Relaxed structures: Fm-3m YH2(111) on R-3 La4Ti3O12(0001)

7 cells of YH2(111) on 3 of La4Ti3O12(0001), with [12-3] along [10-10]; the film is strained by −1.0% and −1.0% in the plane and +0.5% along its normal. The learned potential PET-MAD placed the film on the substrate, for up to three pairs of terminations. DFT then relaxed up to 6 Å on each side of the interface, with the rest of the substrate held and the rest of the film rigid, and the same atoms of each slab alone.

The interface (56 H, 36 La, 108 O, 27 Ti and 28 Y atoms), relaxed in r2SCAN+rVV10:
255
Lattice="0 9.6121 0 -8.3244 -4.8061 0 0 0 50.4" pbc="T T F"
O -7.151 -3.61 6.888
O -5.1 -1.613 6.887
La -2.775 -1.595 6.857
O -7.169 0.423 6.887
O -1.62 0.423 6.887
O -4.377 1.196 6.888
O -7.875 3.193 6.887
La -5.55 3.211 6.857
O -2.325 3.193 6.887
La 0 3.211 6.857
O -4.394 5.229 6.887
O -1.602 6.003 6.888
Ti -5.551 -3.203 7.667
Ti -2.776 1.603 7.667
Ti -0.001 6.41 7.667
La -5.551 0.001 8.795
La -0.001 0.001 8.795
La -2.776 4.807 8.795
O -6.79 -2.079 9
O -3.133 -0.038 8.998
O -6.735 2.112 9.007
O -1.185 2.112 9.007
O -4.015 2.727 9
O -5.908 4.768 8.998
O -0.358 4.768 8.998
O -3.96 6.918 9.007
O -1.24 7.533 9
Ti -2.774 -1.602 10.138
Ti -5.549 3.204 10.138
Ti 0 3.204 10.138
O -7.986 -3.192 11.192
O -4.315 -1.093 11.195
O -7.105 -0.512 11.184
O -1.555 -0.512 11.184
O -5.211 1.615 11.192
O -7.09 3.713 11.195
O -1.54 3.713 11.195
O -4.33 4.294 11.184
O -2.436 6.421 11.192
La -5.55 -3.204 11.291
La -2.775 1.602 11.291
La 0 6.408 11.291
Ti -5.55 0 12.475
Ti 0 0 12.475
Ti -2.775 4.806 12.475
O -5.916 -1.638 13.29
O -3.948 0.502 13.29
O -6.785 1.136 13.29
O -1.236 1.136 13.29
O -3.141 3.168 13.29
O -6.723 5.308 13.29
O -1.173 5.308 13.29
O -4.01 5.942 13.29
O -0.366 7.974 13.29
La -2.775 -1.602 13.592
La -5.55 3.204 13.592
La 0 3.204 13.592
La -5.55 -3.204 15.291
La -2.775 1.602 15.291
La 0 6.408 15.291
O -7.958 -3.168 15.593
O -4.314 -1.136 15.593
O -7.151 -0.502 15.593
O -1.602 -0.502 15.593
O -5.183 1.638 15.593
O -7.089 3.67 15.593
O -1.539 3.67 15.593
O -4.377 4.304 15.593
O -2.409 6.444 15.593
Ti -5.55 0 16.408
Ti 0 0 16.408
Ti -2.775 4.806 16.408
La -2.775 -1.602 17.592
La -5.55 3.204 17.592
La 0 3.204 17.592
O -5.87 -1.604 17.709
O -4 0.525 17.709
O -6.778 1.079 17.709
O -1.229 1.079 17.709
O -3.095 3.202 17.709
O -6.775 5.331 17.709
O -1.226 5.331 17.709
O -4.004 5.885 17.709
O -0.32 8.008 17.709
Ti -5.55 -3.204 18.789
Ti -2.775 1.602 18.789
Ti 0 6.408 18.789
O -7.096 -2.681 19.868
O -4.324 -2.127 19.868
O -8.004 0.002 19.868
O -2.454 0.002 19.868
O -4.321 2.125 19.868
O -7.099 2.679 19.868
O -1.549 2.679 19.868
O -5.229 4.808 19.868
O -1.546 6.931 19.868
La -5.55 0 19.985
La 0 0 19.985
La -2.775 4.806 19.985
Ti -2.775 -1.602 21.169
Ti -5.55 3.204 21.169
Ti 0 3.204 21.169
O -6.723 -1.1 21.984
O -4.01 -0.466 21.984
O -5.916 1.566 21.984
O -0.366 1.566 21.984
O -3.948 3.706 21.984
O -6.785 4.34 21.984
O -1.236 4.34 21.984
O -3.141 6.372 21.984
O -1.173 8.512 21.984
La -5.55 -3.204 22.286
La -2.775 1.602 22.286
La 0 6.408 22.286
La -5.55 0 23.985
La 0 0 23.985
La -2.775 4.806 23.985
O -7.089 -2.738 24.287
O -4.377 -2.104 24.287
O -7.958 0.036 24.287
O -2.409 0.036 24.287
O -4.314 2.068 24.287
O -7.151 2.702 24.287
O -1.602 2.702 24.287
O -5.183 4.842 24.287
O -1.539 6.874 24.287
Ti -2.775 -1.602 25.102
Ti -5.55 3.204 25.102
Ti 0 3.204 25.102
La -5.57 -3.172 26.273
La -2.737 1.605 26.272
La -0.017 6.372 26.273
O -6.805 -1.026 26.413
O -3.999 -0.496 26.392
O -0.259 1.598 26.413
O -1.258 4.228 26.415
O -3.12 6.395 26.393
O -1.202 8.517 26.393
O -5.894 1.648 26.466
O -4.029 3.684 26.465
O -6.723 4.28 26.464
Ti -5.54 -0.017 27.456
Ti -0.018 0 27.453
Ti -2.764 4.821 27.457
O -5.201 -1.614 28.511
O -1.569 0.508 28.513
La -5.548 3.204 28.463
O -1.546 5.913 28.511
O -4.328 1.094 28.618
O -7.982 3.203 28.616
O -4.333 5.314 28.618
O -7.082 -3.748 28.728
O -7.087 0.545 28.732
O -2.479 3.204 28.732
La -2.773 8.01 28.665
La -0.001 3.203 28.863
Ti -5.539 -3.049 29.932
Ti -2.646 1.516 29.933
Ti -0.138 6.338 29.936
O -6.608 -1.791 30.73
O -3.085 -0.105 30.746
La -5.536 0.312 30.658
O -1.022 1.813 30.735
La -8.061 4.64 30.655
La -3.054 4.659 30.662
O -0.697 4.788 30.741
O -3.914 6.991 30.743
O -1.321 7.535 30.741
O -7.058 2.182 31.049
O -3.912 2.405 31.049
O -5.681 5.023 31.048
Y -2.772 -1.599 32.439
H -4.564 -0.209 32.782
H -3.079 5.766 32.781
H -0.665 8.867 32.782
H -6.906 -3.024 32.938
H -7.782 0.335 32.938
H -1.934 2.692 32.941
H -5.544 3.206 33.014
Y -3.914 1.95 33.459
Y -7.455 2.429 33.463
Y -5.271 5.246 33.457
Y -6.35 -1.014 33.746
Y -0.465 1.211 33.742
Y -1.482 4.612 33.733
H -4.572 -2.308 34.072
H -2.476 0.313 34.07
H -1.262 6.796 34.064
H -5.879 1.106 34.285
H -3.559 3.965 34.288
H -7.198 4.543 34.287
H -8.319 -1.599 34.408
H -3.985 1.806 35.74
H -7.536 2.549 35.741
H -5.118 5.252 35.742
H -6.304 -0.922 35.868
H -0.422 1.112 35.862
H -1.598 4.613 35.859
H -2.771 8.004 35.884
Y -4.721 -2.32 36.528
Y -2.416 0.438 36.526
Y -5.959 1.159 36.548
Y -1.174 6.676 36.533
Y -0.002 3.199 36.617
Y -3.566 3.861 36.553
Y -7.111 4.586 36.553
H -6.717 -2.972 37.338
H -4.38 -0.238 37.307
H -7.93 0.471 37.338
H -1.985 2.502 37.339
H -5.543 3.206 37.318
H -3.147 5.935 37.303
H -0.785 8.721 37.305
H -4.762 -2.291 38.791
H -2.383 0.455 38.791
H -5.951 1.142 38.791
H -0.005 3.202 38.791
H -3.573 3.889 38.791
H -7.14 4.575 38.791
H -1.194 6.635 38.791
Y -6.744 -2.979 39.548
Y -4.366 -0.233 39.548
Y -7.933 0.454 39.548
Y -1.987 2.514 39.548
Y -5.555 3.2 39.548
Y -3.176 5.947 39.548
Y -0.798 8.693 39.548
H -2.78 -1.604 40.336
H -6.347 -0.917 40.336
H -0.401 1.143 40.336
H -3.969 1.829 40.336
H -7.537 2.516 40.336
H -1.591 4.576 40.336
H -5.158 5.262 40.336
H -6.748 -2.977 41.832
H -4.37 -0.231 41.832
H -7.937 0.456 41.832
H -1.991 2.516 41.832
H -5.559 3.202 41.832
H -3.18 5.948 41.832
H -0.802 8.695 41.832
Y -2.779 -1.605 42.529
Y -6.346 -0.919 42.529
Y -0.4 1.141 42.529
Y -3.968 1.828 42.529
Y -7.536 2.514 42.529
Y -1.59 4.574 42.529
Y -5.157 5.261 42.529
H -4.758 -2.284 43.474
H -2.379 0.462 43.474
H -5.947 1.149 43.474
H -0.001 3.208 43.474
H -3.568 3.895 43.474
H -7.136 4.582 43.474
H -1.19 6.641 43.474

The strained slab of Fm-3m YH2(111) alone (56 H and 28 Y atoms), relaxed in r2SCAN+rVV10:
84
Lattice="0 9.6121 0 -8.3244 -4.8061 0 0 0 24" pbc="T T F"
H -6.733 -2.973 6.621
H -4.354 -0.226 6.621
H -7.922 0.46 6.621
H -1.976 2.52 6.621
H -5.543 3.207 6.621
H -3.165 5.953 6.621
H -0.786 8.699 6.621
Y -6.336 -0.913 7.58
Y -0.39 1.147 7.58
Y -3.957 1.833 7.58
Y -7.525 2.52 7.58
Y -1.579 4.58 7.58
Y -5.146 5.266 7.58
Y -2.768 8.013 7.58
H -4.752 -2.285 8.218
H -8.319 -1.598 8.218
H -2.373 0.461 8.218
H -5.941 1.148 8.218
H -3.562 3.894 8.218
H -7.13 4.581 8.218
H -1.184 6.641 8.218
H -2.772 -1.595 9.738
H -6.339 -0.909 9.738
H -0.393 1.151 9.738
H -3.961 1.837 9.738
H -7.529 2.524 9.738
H -1.583 4.584 9.738
H -5.15 5.271 9.738
Y -4.753 -2.28 10.495
Y -8.32 -1.593 10.495
Y -2.374 0.466 10.495
Y -5.942 1.153 10.495
Y -3.564 3.899 10.495
Y -7.131 4.586 10.495
Y -1.185 6.645 10.495
H -6.732 -2.965 11.276
H -4.353 -0.218 11.276
H -7.921 0.468 11.276
H -1.975 2.528 11.276
H -5.543 3.215 11.276
H -3.164 5.961 11.276
H -0.786 8.707 11.276
H -4.76 -2.282 12.738
H -2.381 0.464 12.738
H -5.949 1.151 12.738
H -0.003 3.21 12.738
H -3.57 3.897 12.738
H -7.138 4.584 12.738
H -1.192 6.643 12.738
Y -6.742 -2.97 13.495
Y -4.363 -0.224 13.495
Y -7.931 0.462 13.495
Y -1.985 2.522 13.495
Y -5.553 3.209 13.495
Y -3.174 5.955 13.495
Y -0.796 8.701 13.495
H -2.778 -1.595 14.283
H -6.345 -0.909 14.283
H -0.399 1.151 14.283
H -3.967 1.838 14.283
H -7.534 2.524 14.283
H -1.588 4.584 14.283
H -5.156 5.271 14.283
H -6.746 -2.969 15.778
H -4.367 -0.222 15.778
H -7.935 0.464 15.778
H -1.989 2.524 15.778
H -5.557 3.211 15.778
H -3.178 5.957 15.778
H -0.8 8.703 15.778
Y -2.777 -1.597 16.476
Y -6.344 -0.91 16.476
Y -0.398 1.15 16.476
Y -3.966 1.836 16.476
Y -7.533 2.523 16.476
Y -1.587 4.583 16.476
Y -5.155 5.269 16.476
H -4.755 -2.276 17.421
H -8.323 -1.589 17.421
H -2.377 0.471 17.421
H -5.944 1.157 17.421
H -3.566 3.904 17.421
H -7.134 4.59 17.421
H -1.188 6.65 17.421
